Relaxed structures: Pm-3m CoAl(111) on R-3m MgAl2Se4(0001)

1 cell of CoAl(111) on 1 of MgAl2Se4(0001), with [1-10] along [1-210]; the film is strained by −2.7% and −2.7% in the plane and +1.2% along its normal. The learned potential PET-MAD placed the film on the substrate, for up to three pairs of terminations. DFT then relaxed up to 6 Å on each side of the interface, with the rest of the substrate held and the rest of the film rigid, and the same atoms of each slab alone.

The interface (12 Al, 8 Co, 2 Mg and 8 Se atoms), relaxed in r2SCAN+rVV10:
30
Lattice="3.8742 0 0 -1.9371 3.3551 0 0 0 50.4" pbc="T T F"
Se 1.94 1.104 6.751
Al 0.003 2.222 7.81
Se 0.001 2.236 10.094
Mg 1.937 1.118 11.528
Se 0 0 12.96
Al 0 0 15.245
Se 1.937 1.118 16.297
Se 0 0 19.615
Al 1.937 1.118 20.668
Se 1.937 1.118 22.953
Mg 0 0 24.385
Se 0 2.236 25.816
Al 0.003 2.235 28.102
Se -1.934 3.353 29.166
Co -1.932 3.349 31.475
Al 1.944 1.111 32.16
Co 0.005 2.23 33.062
Al -1.93 3.347 33.86
Co 1.945 1.11 34.713
Al 0.008 2.228 35.499
Co -1.928 3.346 36.343
Al 1.946 1.11 37.164
Co 0.009 2.228 37.987
Al -1.929 3.346 38.8
Co 1.946 1.109 39.609
Al 0.008 2.228 40.441
Co -1.928 3.346 41.224
Al 1.945 1.109 42.146
Co 0.008 2.226 42.836
Al -1.93 3.344 43.726

The slab of R-3m MgAl2Se4(0001) alone (4 Al, 2 Mg and 8 Se atoms), relaxed in r2SCAN+rVV10:
14
Lattice="3.8742 0 0 -1.9371 3.3551 0 0 0 35.84" pbc="T T F"
Se 1.94 1.104 6.714
Al 0.003 2.222 7.774
Se 0.001 2.236 10.058
Mg 1.937 1.118 11.492
Se 0 0 12.924
Al 0 0 15.209
Se 1.937 1.118 16.261
Se 0 0 19.579
Al 1.937 1.118 20.631
Se 1.937 1.118 22.916
Mg 0 0 24.349
Se 0 2.236 25.786
Al 0.001 2.236 28.072
Se -1.937 3.354 29.128

The strained slab of Pm-3m CoAl(111) alone (8 Al and 8 Co atoms), relaxed in r2SCAN+rVV10:
16
Lattice="3.8742 0 0 -1.9371 3.3551 0 0 0 25.6" pbc="T T F"
Co -1.931 3.346 6.686
Al 1.943 1.109 7.349
Co 0.006 2.228 8.198
Al -1.931 3.346 9.02
Co 1.944 1.109 9.866
Al 0.007 2.227 10.656
Co -1.929 3.345 11.504
Al 1.944 1.109 12.323
Co 0.007 2.227 13.146
Al -1.931 3.345 13.959
Co 1.944 1.109 14.769
Al 0.007 2.227 15.6
Co -1.93 3.346 16.384
Al 1.943 1.108 17.306
Co 0.007 2.225 17.995
Al 1.943 3.344 18.885

The interface (12 Al, 8 Co, 2 Mg and 8 Se atoms), relaxed in r2SCAN+rVV10:
30
Lattice="3.8742 0 0 -1.9371 3.3551 0 0 0 50.4" pbc="T T F"
Se 1.94 1.104 6.509
Al 0.003 2.222 7.568
Se 0.001 2.236 9.852
Mg 1.937 1.118 11.286
Se 0 0 12.718
Al 0 0 15.003
Se 1.937 1.118 16.055
Se 0 0 19.374
Al 1.937 1.118 20.426
Se 1.937 1.118 22.711
Mg 0 0 24.143
Se -0.003 2.236 25.571
Al -0.008 2.232 27.856
Se 1.926 3.35 28.909
Al 1.831 3.353 31.751
Co 1.829 1.118 32.678
Al -0.111 2.237 33.324
Co 1.828 3.354 34.282
Al 1.826 1.118 35.057
Co -0.112 2.237 35.905
Al 3.761 0 36.705
Co 1.824 1.119 37.544
Al -0.113 2.237 38.366
Co 3.761 0.001 39.172
Al 1.824 1.119 40.008
Co -0.113 2.238 40.792
Al 3.761 0 41.641
Co 1.824 1.119 42.437
Al -0.113 2.237 43.314
Co 3.761 0 43.973

The strained slab of Pm-3m CoAl(111) alone (8 Al and 8 Co atoms), relaxed in r2SCAN+rVV10:
16
Lattice="3.8742 0 0 -1.9371 3.3551 0 0 0 25.6" pbc="T T F"
Al 1.819 3.347 6.635
Co 1.814 1.113 7.575
Al -0.124 2.232 8.246
Co 1.815 3.349 9.189
Al 1.813 1.113 9.966
Co -0.124 2.232 10.82
Al 1.813 3.35 11.617
Co 1.812 1.114 12.456
Al -0.125 2.232 13.278
Co 1.813 3.351 14.084
Al 1.812 1.113 14.921
Co -0.125 2.232 15.704
Al 1.812 3.35 16.553
Co 1.813 1.114 17.349
Al -0.125 2.232 18.226
Co 1.812 3.35 18.885
